Relaxed structures: amorphous SiO2/HfO2 with an oxide layer of 75% Bi and 25% Sn

Each slab has the added oxide between SiO2 below and HfO2 above. Learned potentials melted, quenched and relaxed it. DFT then relaxed only its middle, for up to 12 steps.

A slab (Bi6Hf24O109Si24Sn2), relaxed in r2SCAN:
165
Lattice="10.5 0 0 0 10.5 0 0 0 29" pbc="T T F"
O 5.545 3.432 5.021
O 0.218 3.483 5.016
O 7.656 1.917 5.09
O 2.867 2.865 5.054
O 0.972 0.906 5.153
O 0.403 8.743 5.21
O 8.999 10.304 5.209
O 10.279 6.094 5.327
O 8.203 4.44 5.426
Si 1.363 2.436 5.543
Si 7.058 3.302 5.638
O 2.228 7.192 5.739
Si 0.024 10.211 5.731
Si 9.795 4.607 5.777
Si 4.264 2.882 5.901
Si 0.621 7.326 5.95
Si 7.805 0.562 5.955
O 6.435 10.212 5.95
O 4.045 9.175 6.2
O 4.459 1.349 6.429
Si 3.308 7.849 6.748
Si 5.028 10.358 6.733
O 4.31 6.599 7.038
O 1.403 2.57 7.165
O 6.815 3.069 7.209
O 4.238 3.925 7.158
O 10.083 4.404 7.388
O 0.079 10.281 7.368
O 8.265 0.832 7.5
O 0.199 7.421 7.534
O 2.075 5.135 7.57
Si 3.682 5.298 7.792
Si 1.043 3.939 7.964
O 2.537 8.238 8.137
O 5.268 10.115 8.312
Si 9.358 0.05 8.421
Si 6.152 2.917 8.745
O 8.467 9.245 8.879
Si 1.206 7.605 8.991
O 4.558 2.663 9.188
O 4.346 5.529 9.264
O 6.586 4.336 9.425
O 9.978 1.09 9.492
O 6.735 1.546 9.461
O 0.707 3.492 9.502
O 0.374 6.249 9.625
O 6.82 7.023 9.575
Si 5.827 0.197 9.715
O 2.211 1.425 9.831
O 0.454 8.877 9.806
Sn 9.367 5.107 9.927
Si 5.822 5.705 9.93
Si 7.656 8.395 10.005
Si 0.7 1.935 10.119
O 2.397 7.248 10.295
Si 3.683 1.925 10.357
O 6.568 9.502 10.552
O 4.573 0.579 10.684
O 8.787 8.013 11.123
Si 10.303 8.705 11.279
O 5.704 5.672 11.526
O 0.345 2.097 11.681
O 3.49 2.806 11.676
Si 2.103 7.002 11.833
O 10.108 10.132 11.986
O 0.767 7.865 12.267
O 9.68 4.599 12.429
O 1.661 5.496 12.36
O 7.531 2.852 12.747
O 3.429 7.365 12.739
Si 0.217 0.889 12.805
Si 8.285 4.161 13.194
Sn 5.132 6.396 13.237
Si 0.544 4.906 13.349
Bi 4.887 9.749 13.293
O 1.729 0.715 13.36
O 7.493 5.574 13.606
Bi 3.01 2.364 13.711
O 9.65 1.208 13.962
O 5.801 8.04 14.03
O 1.222 3.622 14.077
O 6.566 0.219 14.178
Hf 7.812 1.704 14.479
O 4.749 5.138 14.634
O 0.015 5.895 14.588
O 8.816 3.742 14.741
O 4.074 0.231 15.044
O 6.01 2.588 15.257
Bi 8.567 5.783 15.422
Hf 5.585 0.79 16.242
O 3.185 3.452 16.17
O 8.319 7.564 16.225
Hf 5.083 4.131 16.283
O 7.636 0.807 16.505
Bi 1.259 4.085 16.528
O 7.285 4.727 16.697
O 0.991 2.191 17.603
O 5.127 2.335 17.631
O 4.793 5.534 17.747
O 1.778 5.899 17.745
O 4.925 9.958 17.688
Bi 2.692 0.855 17.91
O 9.675 5.798 17.939
Bi 3.09 7.55 17.917
O 1.878 9.413 17.921
O 9.735 9.453 18.068
O 9.003 2.496 18.326
Hf 8.607 7.688 18.279
Hf 8.359 0.494 18.395
Hf 8.257 4.375 18.534
O 7.298 9.112 18.742
O 7.324 6.325 19.053
O 6.757 0.92 19.538
Hf 5.554 9.639 19.541
Hf 0.262 2.44 19.572
Hf 5.338 2.44 19.644
O 6.69 3.941 19.605
O 1.45 4.033 19.577
Hf 5.483 5.731 19.583
Hf 0.627 5.819 19.555
Hf 0.586 9.392 19.596
O 1.537 0.765 19.722
O 1.765 7.593 19.69
O 4.649 7.694 19.832
O 9.712 7.647 20.014
O 9.569 0.592 20.088
O 4.244 0.693 20.057
O 4.261 4.129 20.131
O 9.532 4.291 20.123
O 0.256 2.415 21.737
O 5.505 2.414 21.735
O 0.257 5.915 21.738
O 5.507 5.916 21.737
O 0.257 9.414 21.737
O 5.507 9.414 21.738
O 2.978 2.413 21.931
O 8.228 2.412 21.931
O 2.978 5.911 21.932
O 8.229 5.911 21.933
O 2.979 9.41 21.933
O 8.228 9.411 21.933
Hf 4.091 0.661 22.22
Hf 9.342 0.662 22.219
Hf 4.092 4.161 22.22
Hf 9.344 4.161 22.221
Hf 4.093 7.661 22.222
Hf 9.342 7.662 22.221
Hf 1.506 2.41 23.321
Hf 6.755 2.41 23.321
Hf 1.506 5.91 23.323
Hf 6.757 5.91 23.322
Hf 1.507 9.408 23.322
Hf 6.756 9.409 23.321
O 0.21 0.664 23.694
O 2.652 0.66 23.743
O 5.46 0.665 23.693
O 7.902 0.659 23.743
O 0.21 4.164 23.695
O 2.652 4.16 23.746
O 5.461 4.164 23.692
O 7.902 4.16 23.745
O 0.21 7.665 23.697
O 2.651 7.658 23.745
O 5.46 7.664 23.696
O 7.901 7.659 23.744

A slab (Bi6Hf24O109Si24Sn2), relaxed in r2SCAN:
165
Lattice="10.5 0 0 0 10.5 0 0 0 30" pbc="T T F"
O 1.528 5.65 5.485
O 10.086 7.745 5.584
O 4.692 8.739 5.625
O 2.846 0.21 5.733
O 2.357 2.89 5.686
O 7.409 8.107 5.672
O 0.362 1.265 5.76
O 3.949 4.829 6.109
O 2.122 8.178 6.104
Si 1.901 1.433 6.248
Si 2.369 4.428 6.239
Si 0.961 7.053 6.166
O 8.904 10.155 6.153
Si 8.849 8.543 6.305
Si 3.306 9.261 6.332
O 8.444 2.309 6.385
O 6.804 4.389 6.398
Si 5.981 8.136 6.436
Si 9.491 1.085 6.605
Si 5.364 5.053 6.879
O 5.612 6.641 6.919
Si 8.04 3.655 7.208
O 9.398 4.539 7.46
O 1.598 4.3 7.695
O 0.579 6.617 7.683
O 6.166 9.104 7.743
O 1.927 1.31 7.881
O 8.875 8.168 7.879
O 3.611 9.394 7.931
O 9.86 1.13 8.192
Si 0.256 5.11 8.198
O 5.057 4.369 8.31
O 7.438 3.297 8.686
Si 4.966 9.235 8.822
Si 0.757 1.27 8.997
Si 6.085 3.847 9.433
Si 8.938 8.374 9.475
O 5.143 0.117 9.657
O 0.066 5.068 9.794
O 5.037 8 9.86
O 10.478 8.102 9.869
O 1.003 10.475 9.948
O 7.977 7.196 10.003
O 0.746 2.447 10.074
O 8.491 9.779 10.192
O 5.299 2.71 10.251
O 6.406 5.065 10.436
O 2.529 8.467 10.698
Si 1.046 9.03 10.651
Si 5.41 1.21 10.802
Si 7.439 6.134 11.058
O 6.918 1.058 11.361
Si 10.247 5.065 11.382
Si 8.291 0.2 11.536
Si 0.385 2.172 11.643
O 8.666 5.258 11.633
O 9.551 1.23 11.759
Bi 4.301 8.445 11.755
O 4.231 0.951 11.907
O 0.54 6.289 12.075
O 0.126 3.686 12.155
O 0.485 8.998 12.205
O 6.707 6.908 12.288
O 1.644 1.542 12.457
O 3.739 6.591 12.655
O 7.995 9.784 12.824
Si 0.394 7.592 13.017
Si 3.154 1.38 13.071
O 3.679 2.71 13.78
O 9.543 7.525 13.876
Bi 6.076 5.803 13.959
O 3.113 0.109 14.121
Si 2.97 6.584 14.083
O 1.624 7.506 14.083
Sn 8.337 8.914 14.52
O 2.641 5.121 14.638
O 7.792 5.121 14.845
O 6.803 7.707 15.109
O 3.954 7.316 15.159
Bi 3.815 3.66 15.662
Si 3.366 0.027 15.751
O 8.732 10.29 15.812
O 4.854 9.931 16.041
O 2.988 1.586 16.259
Hf 7.83 6.095 16.55
O 9.176 7.651 16.576
Hf 5.161 7.965 16.562
O 2.333 9.645 16.62
Bi 0.874 2.144 16.762
O 5.813 5.952 16.774
Bi 0.573 6.625 16.76
O 2.086 3.947 16.965
O 9.479 4.988 17.025
O 6.881 8.541 17.826
Bi 8.927 9.595 17.847
O 0.811 8.218 18.335
O 0.898 0.668 18.409
O 4.176 8.335 18.384
O 7.314 0.519 18.672
O 0.404 3.126 18.657
O 4.134 3.209 18.673
O 7.53 3.33 18.686
O 7.595 5.838 18.714
Hf 2.314 9.652 18.704
O 4.069 0.378 18.773
O 0.654 5.71 18.801
O 3.98 5.672 18.79
Hf 2.37 4.372 19.054
Hf 5.776 4.409 19.088
Hf 9.267 4.428 19.061
Sn 5.748 9.787 19.053
O 9.217 8.169 20.018
Hf 0.479 1.683 20.247
Hf 4.03 1.815 20.239
Hf 7.595 1.831 20.233
Hf 4.026 7.078 20.212
Hf 0.554 7.194 20.207
Hf 7.59 7.107 20.293
O 2.356 8.263 20.305
O 2.274 2.943 20.433
O 5.859 8.228 20.368
O 5.804 2.972 20.508
O 9.294 2.997 20.509
O 2.232 0.411 20.628
O 5.776 0.472 20.735
O 9.329 0.507 20.658
O 2.305 5.728 20.707
O 5.805 5.689 20.672
O 9.312 5.718 20.69
O 0.547 1.607 22.347
O 4.048 1.606 22.349
O 7.551 1.609 22.348
O 0.55 6.856 22.346
O 4.049 6.856 22.344
O 7.549 6.858 22.346
O 0.553 4.33 22.543
O 4.051 4.33 22.544
O 7.551 4.331 22.542
O 0.555 9.581 22.544
O 4.051 9.58 22.544
O 7.551 9.582 22.543
Hf 2.304 0.195 22.834
Hf 5.801 0.195 22.833
Hf 9.303 0.195 22.831
Hf 2.302 5.444 22.831
Hf 5.801 5.445 22.83
Hf 9.302 5.445 22.829
Hf 0.552 2.858 23.932
Hf 4.052 2.859 23.933
Hf 7.552 2.859 23.932
Hf 0.553 8.108 23.931
Hf 4.051 8.107 23.931
Hf 7.55 8.109 23.931
O 2.299 1.567 24.303
O 5.801 1.566 24.303
O 9.302 1.563 24.304
O 2.304 6.816 24.3
O 5.8 6.815 24.301
O 9.3 6.813 24.301
O 2.302 4.008 24.361
O 5.802 4.007 24.358
O 9.302 4.004 24.354
O 2.302 9.257 24.363
O 5.801 9.256 24.359
O 9.302 9.253 24.354

A slab (Bi6Hf24O109Si24Sn2), relaxed in r2SCAN:
165
Lattice="10.5 0 0 0 10.5 0 0 0 30" pbc="T T F"
O 2.196 9.582 5.493
O 3.457 1.497 5.632
O 4.907 9.695 5.651
O 2.229 6.995 5.778
O 3.56 4.339 5.875
O 10.252 8.343 6.008
Si 3.481 10.419 6.063
Si 1.383 8.343 6.211
O 7.583 8.795 6.263
Si 2.72 5.62 6.542
Si 3.714 2.834 6.562
Si 6.082 9.27 6.728
O 9.355 0.16 6.848
O 10.402 2.577 6.773
O 1.267 4.969 6.862
Si 9.071 9.065 6.919
O 5.261 2.635 7.082
O 6.335 0.138 7.543
Si 0.986 3.529 7.536
Si 9.438 1.567 7.629
O 5.471 8.047 7.591
O 2.467 2.821 7.659
O 3.37 10.364 7.703
O 7.912 2.169 7.781
O 3.667 6.087 7.788
O 1.453 8.596 7.817
Si 6.341 1.71 7.898
O 9.073 8.654 8.507
Si 4.519 7.212 8.6
Si 2.511 9.425 8.721
O 0.241 3.894 8.91
O 10.253 1.353 9.023
O 9.43 6.233 9.248
O 3.45 8.221 9.311
O 5.872 1.952 9.431
Si 9.557 7.753 9.761
O 1.754 10.335 9.794
O 5.103 6.495 9.928
Si 10.154 4.93 9.971
O 7.576 0.28 10.342
Si 0.495 0.711 10.296
O 0.551 7.871 10.458
Si 6.546 1.448 10.799
O 9.082 4.14 10.851
O 8.486 8.231 10.899
O 0.858 5.393 10.957
O 9.966 10.335 11.214
O 1.028 1.895 11.27
Si 8.42 9.803 11.322
Si 1.302 6.843 11.509
Si 4.557 6.79 11.458
O 7.194 2.665 11.625
O 2.911 6.921 11.607
O 5.43 0.814 11.783
O 5.292 8.105 12.003
O 3.98 2.988 12.146
Si 8.486 3.46 12.178
O 2.962 0.29 12.277
O 5.009 5.475 12.334
Si 4.123 1.406 12.495
Si 0.567 2.098 12.807
O 9.45 2.262 12.777
O 7.714 9.945 12.763
O 0.666 7.092 13
Si 4.646 4.129 13.143
O 8.336 4.558 13.332
O 1.25 3.377 13.501
O 0.813 0.806 13.829
Bi 6.406 8.499 13.762
O 5.886 3.446 13.935
Sn 2.621 10.128 14.105
O 4.159 1.382 14.166
O 3.584 4.548 14.313
Si 0.104 7.699 14.388
O 9.227 8.504 14.37
O 4.168 8.891 14.53
Bi 9.192 0.225 14.753
O 1.255 8.787 14.883
O 6.337 10.276 15.196
Hf 5.919 1.876 15.316
Bi 2.325 3.2 15.25
O 7.918 2.213 15.375
Bi 7.868 4.343 15.384
O 10.463 6.619 15.608
O 2.765 0.196 16.067
O 9.93 4.077 16.156
O 1.902 5.019 16.376
Bi 3.844 6.487 16.352
Hf 4.728 9.627 16.465
O 10.246 0.154 16.631
O 5.816 3.361 16.642
Si 0.327 5.348 16.573
O 5.726 7.76 16.619
O 2.907 8.263 17.002
Sn 1.356 9.552 16.965
O 5.133 1.032 17.086
O 0.081 5.797 18.127
O 4.432 6.213 18.382
O 0.366 8.558 18.441
Bi 9.304 2.179 18.548
Hf 5.779 2.468 18.499
O 7.573 3.567 18.542
O 7.675 6.191 18.489
O 4.817 9.188 18.459
O 0.848 3.208 18.607
O 3.95 3.581 18.552
O 7.82 8.708 18.629
Hf 6.051 7.48 18.71
O 1.836 0.291 18.82
Hf 9.326 7.261 18.935
Hf 2.572 2.237 19.039
O 7.098 1.027 19.196
O 4.265 1.245 19.72
O 9.639 0.535 20.008
Hf 0.648 4.707 20.078
Hf 7.599 4.805 20.121
Hf 4.183 5.005 20.076
Hf 0.657 9.696 20.12
Hf 7.813 10.003 20.136
O 2.323 5.717 20.185
Hf 4.147 9.856 20.151
O 5.933 6.114 20.35
O 9.454 5.921 20.408
O 9.381 3.373 20.512
O 5.856 3.526 20.494
O 9.463 8.555 20.62
O 2.46 8.853 20.632
O 5.966 8.878 20.597
O 2.321 3.176 20.698
O 0.675 4.588 22.274
O 4.174 4.587 22.275
O 7.676 4.588 22.274
O 0.675 9.836 22.256
O 4.171 9.835 22.255
O 7.674 9.836 22.258
O 0.676 2.065 22.465
O 4.179 2.062 22.464
O 7.678 2.064 22.466
O 0.675 7.31 22.457
O 4.176 7.31 22.458
O 7.676 7.309 22.457
Hf 2.426 8.427 22.74
Hf 5.926 8.427 22.74
Hf 9.426 8.425 22.74
Hf 2.428 3.179 22.76
Hf 5.927 3.179 22.761
Hf 9.427 3.18 22.76
Hf 0.677 0.59 23.843
Hf 4.177 0.588 23.843
Hf 7.678 0.59 23.845
Hf 0.676 5.846 23.853
Hf 4.176 5.847 23.854
Hf 7.675 5.846 23.855
O 2.424 4.554 24.229
O 5.926 4.555 24.229
O 9.425 4.554 24.229
O 2.427 9.801 24.209
O 5.925 9.801 24.207
O 9.429 9.799 24.208
O 2.427 1.74 24.28
O 5.929 1.739 24.282
O 9.427 1.739 24.282
O 2.425 6.996 24.273
O 5.926 6.997 24.276
O 9.425 6.996 24.275

A slab (Bi6Hf24O109Si24Sn2), relaxed in r2SCAN:
165
Lattice="10.5 0 0 0 10.5 0 0 0 30" pbc="T T F"
O 2.8 1.732 5.434
O 3.78 4.45 5.527
O 2.109 9.531 5.667
O 5.702 6.305 5.782
O 2.849 6.98 5.859
Si 3.501 2.99 6.216
Si 4.111 5.93 6.178
O 8.087 7.658 6.253
Si 2.239 0.499 6.365
Si 1.842 8.138 6.508
O 0.204 7.961 6.565
O 4.866 2.257 6.707
O 8.111 5.045 6.655
Si 7.133 6.383 6.654
O 0.777 1.049 6.792
O 9.102 10.183 6.77
Si 9.228 8.556 7.022
O 8.94 2.442 7.079
Si 9.775 1.052 7.379
O 2.535 3.349 7.481
O 3.264 0.193 7.646
Si 8.142 3.76 7.68
O 4.159 5.885 7.802
O 6.579 3.515 7.958
O 2.259 8.384 8.077
Si 5.511 2.351 8.181
O 6.653 6.576 8.197
O 4.837 8.443 8.211
Si 3.508 9.333 8.54
Si 5.133 6.892 8.645
O 8.918 8.432 8.613
O 6.283 1.079 8.826
O 9.939 0.973 8.999
Si 2.794 3.078 9.05
O 4.367 2.756 9.25
O 8.663 4.085 9.191
O 1.846 1.893 9.497
O 2.426 4.413 9.891
O 3.519 9.733 10.086
Si 0.484 1.402 10.177
O 4.957 6.705 10.216
Si 8.654 8.677 10.158
Si 6.809 0.774 10.33
O 7.792 10.021 10.32
O 0.98 6.573 10.535
Si 7.96 3.689 10.616
O 10.158 8.823 10.711
O 7.622 2.096 10.809
O 6.609 4.472 11.016
O 10.314 2.532 11.095
Si 1.914 5.357 11.081
O 8.012 7.49 11.096
O 0.974 0.319 11.22
O 5.554 0.406 11.29
Si 0.543 7.769 11.538
Si 4.287 9.929 11.507
Si 4.511 6.86 11.769
O 8.869 4.265 11.917
O 3.069 6.142 11.869
O 4.633 8.462 12.089
O 1.098 4.502 12.183
O 1.734 8.602 12.25
Si 10.316 3.552 12.36
O 3.244 0.162 12.546
Si 1.656 10.204 12.53
O 10.115 7.185 12.726
Si 8.54 7.627 12.691
Sn 6.905 5.025 12.903
O 5.292 6.117 12.946
O 8.254 9.155 13.097
O 7.841 6.562 13.674
O 0.777 0.139 13.806
O 10.215 2.951 13.826
O 6.208 0.259 14.148
Bi 8.452 0.611 14.09
O 6.846 3.606 14.238
Bi 4.462 1.084 15.101
Bi 6.536 8.933 15.376
O 3.061 9.486 15.451
O 1.492 4.54 15.552
O 8.501 9.68 15.706
Hf 0.017 3.341 15.86
Bi 0.912 10.25 15.945
O 8.982 4.602 16.043
O 9.371 1.603 16.246
Sn 7.036 4.016 16.202
Bi 3.395 5.017 16.207
O 1.852 1.632 16.266
O 5.423 2.66 16.399
O 5.935 5.596 16.534
O 5.492 0.009 16.615
O 2.326 7.073 16.552
Si 3.345 8.377 16.604
O 4.843 7.86 16.807
Bi 9.182 6.79 17.365
O 7.51 2.985 17.908
O 3.192 3.577 17.863
O 0.243 3.059 18.027
O 2.808 8.97 18.032
Hf 5.706 1.598 18.156
O 0.397 0.483 18.314
O 7.384 0.469 18.335
O 0.343 5.666 18.27
Hf 5.823 6.756 18.339
O 7.473 8.123 18.274
Hf 9.13 1.595 18.353
Hf 2.05 1.877 18.417
O 7.62 5.607 18.358
O 3.781 6.004 18.444
O 3.823 0.891 18.458
O 0.055 8.146 18.566
Hf 1.867 7.016 18.734
O 5.494 3.135 19.534
O 5.314 8.382 19.579
Hf 3.778 4.346 19.716
Hf 7.141 9.531 19.728
Hf 7.416 4.207 19.784
Hf 0.25 4.275 19.789
Hf 0.468 9.614 19.834
Hf 3.762 9.699 19.767
O 9.068 2.867 19.947
O 2.034 3.108 20.03
O 5.593 0.32 20.216
O 2.05 0.418 20.229
O 1.998 5.603 20.246
O 5.664 5.587 20.16
O 2.11 8.337 20.243
O 9.062 10.439 20.166
O 9.096 5.425 20.351
O 0.316 4.385 21.903
O 3.816 4.385 21.899
O 7.316 4.383 21.901
O 0.315 9.635 21.899
O 3.816 9.633 21.9
O 7.316 9.634 21.901
O 0.316 1.662 22.096
O 3.816 1.66 22.095
O 7.317 1.661 22.097
O 0.317 6.913 22.093
O 3.816 6.911 22.097
O 7.317 6.91 22.097
Hf 2.065 0.549 22.382
Hf 5.566 0.548 22.384
Hf 9.065 0.549 22.384
Hf 2.065 5.799 22.385
Hf 5.566 5.799 22.385
Hf 9.067 5.798 22.384
Hf 0.316 3.134 23.485
Hf 3.816 3.134 23.483
Hf 7.316 3.136 23.485
Hf 0.317 8.383 23.483
Hf 3.817 8.384 23.484
Hf 7.318 8.383 23.484
O 2.065 1.988 23.907
O 5.566 1.988 23.909
O 9.067 1.99 23.909
O 2.069 4.429 23.857
O 5.562 4.429 23.858
O 9.063 4.43 23.859
O 2.065 7.238 23.909
O 5.567 7.238 23.909
O 9.069 7.238 23.909
O 2.064 9.679 23.855
O 5.566 9.678 23.857
O 9.065 9.679 23.857

A slab (Bi6Hf24O109Si24Sn2), relaxed in r2SCAN:
165
Lattice="10.5 0 0 0 10.5 0 0 0 30" pbc="T T F"
O 2.996 5.014 5.283
O 5.246 6.572 5.624
O 5.366 3.873 5.684
Si 4.455 5.193 5.986
O 0.257 4.085 6.248
O 7.318 8.254 6.219
O 7.016 1.911 6.423
Si 1.819 4.564 6.351
O 10.146 8.079 6.573
Si 5.887 7.631 6.709
O 3.101 0.407 6.804
Si 5.922 2.995 6.944
O 2.465 3.141 6.872
O 1.563 6.036 7.014
O 4.772 8.794 6.962
Si 8.675 8.676 7.056
O 8.685 10.321 7.105
O 2.119 8.527 7.391
Si 8.118 1.306 7.457
Si 0.922 7.451 7.453
Si 3.418 9.474 7.537
Si 3.167 1.871 7.552
O 9.255 2.443 7.568
O 4.248 5.209 7.644
O 4.739 2.2 7.7
Si 10.026 3.853 7.701
O 6.521 4.073 8.035
O 9.201 5.213 8.102
O 6.17 6.789 8.082
O 8.483 7.932 8.482
Si 5.619 5.339 8.555
O 7.323 1.287 8.872
O 0.644 3.569 8.855
O 0.328 7.123 8.947
O 2.486 1.594 9.008
Si 9.276 6.598 9.001
O 3.622 9.763 9.14
Si 1.844 2.937 9.763
O 2.875 7.069 9.757
O 2.862 4.257 9.948
O 5.832 5.471 10.162
Si 3.092 8.644 10.202
Si 7.245 0.875 10.439
O 8.478 6.205 10.368
Si 2.448 5.701 10.605
O 6.48 8.13 10.601
O 5.724 0.454 10.795
Si 6.869 6.662 10.805
O 1.718 9.268 10.794
O 8.412 10.319 10.925
O 0.908 5.615 11.096
O 1.181 2.616 11.191
O 7.601 2.198 11.413
O 4.03 8.519 11.599
Bi 10.222 4.053 11.767
O 3.275 5.985 12.001
Si 1.632 9.7 12.374
Si 8.973 9.933 12.401
Sn 4.824 0.113 12.491
O 6.959 6.283 12.454
O 0.081 10.143 12.543
O 2.843 0.281 12.698
Si 3.365 7.445 12.698
O 8.699 8.391 12.856
Si 7.338 1.991 13.015
O 2.038 8.266 13.164
O 5.757 1.751 13.326
O 8.24 0.596 13.397
Si 8.086 6.97 13.41
O 9.171 5.771 13.733
O 5.686 9.516 13.838
O 0.415 3.601 13.855
O 7.84 3.209 13.963
O 4.273 7.048 13.977
Bi 4.903 5.018 14.309
O 2.886 4.65 14.519
O 7.375 7.382 14.841
Si 1.655 3.735 14.97
O 1.132 10.241 14.978
Sn 9.263 4.234 15.117
Bi 5.128 8.496 15.51
O 2.215 2.365 15.591
O 10.358 7.726 15.711
Si 0.22 9.283 15.869
Bi 7.895 1.01 16.073
O 0.698 4.516 16.071
O 9.308 2.475 16.181
O 9.166 9.793 16.163
O 4.052 10.264 16.212
O 5.225 5.667 16.332
Hf 2.344 0.582 16.403
Hf 8.478 7.61 16.507
O 8.731 5.609 16.59
O 6.814 8.634 17.253
O 1.128 9.457 17.251
Bi 0.337 5.571 17.936
O 6.758 3.902 18.226
Hf 5.506 5.533 18.25
O 7.197 0.802 18.315
O 2.102 1.185 18.377
O 9.368 7.871 18.5
O 9.74 3.804 18.568
O 4.354 3.933 18.7
O 4.591 7.654 18.658
O 4.653 0.595 18.779
Hf 5.764 9.388 18.815
O 9.996 0.535 18.886
Hf 5.809 2.302 19.029
O 1.664 4.198 19.021
Hf 0.474 9.097 19.126
Hf 0.545 2.345 19.192
O 1.592 7.334 19.258
O 6.993 6.401 19.432
Bi 8.261 4.193 20.082
Hf 8.418 0.589 20.177
Hf 3.162 0.671 20.219
Hf 3.267 7.713 20.223
O 7.196 9.332 20.161
Hf 3.138 3.975 20.297
Hf 8.379 7.555 20.269
O 2.001 9.55 20.328
O 7.083 2.131 20.486
O 4.05 5.827 20.645
O 1.911 2.264 20.677
O 9.681 2.282 20.734
O 4.459 2.365 20.704
O 9.588 5.98 20.713
O 4.489 9.378 20.686
O 9.674 9.279 20.751
O 3.234 0.611 22.4
O 8.485 0.611 22.389
O 3.235 4.09 22.398
O 8.486 4.088 22.39
O 3.248 7.599 22.395
O 8.498 7.599 22.385
O 0.515 0.602 22.596
O 5.763 0.601 22.595
O 0.515 4.095 22.596
O 5.764 4.095 22.595
O 0.526 7.598 22.586
O 5.774 7.599 22.583
Hf 4.647 2.349 22.886
Hf 9.899 2.347 22.879
Hf 4.659 5.848 22.877
Hf 9.911 5.846 22.872
Hf 4.658 9.349 22.879
Hf 9.911 9.348 22.871
Hf 1.989 0.599 23.986
Hf 7.242 0.6 23.978
Hf 1.99 4.094 23.985
Hf 7.242 4.095 23.979
Hf 1.996 7.597 23.979
Hf 7.248 7.598 23.971
O 3.293 5.847 24.349
O 8.543 5.847 24.341
O 8.544 9.351 24.34
O 0.841 2.347 24.409
O 6.094 2.349 24.407
O 8.535 2.349 24.358
O 3.285 2.35 24.367
O 0.852 5.851 24.403
O 6.103 5.852 24.399
O 0.851 9.345 24.402
O 6.104 9.346 24.401
O 3.292 9.35 24.351
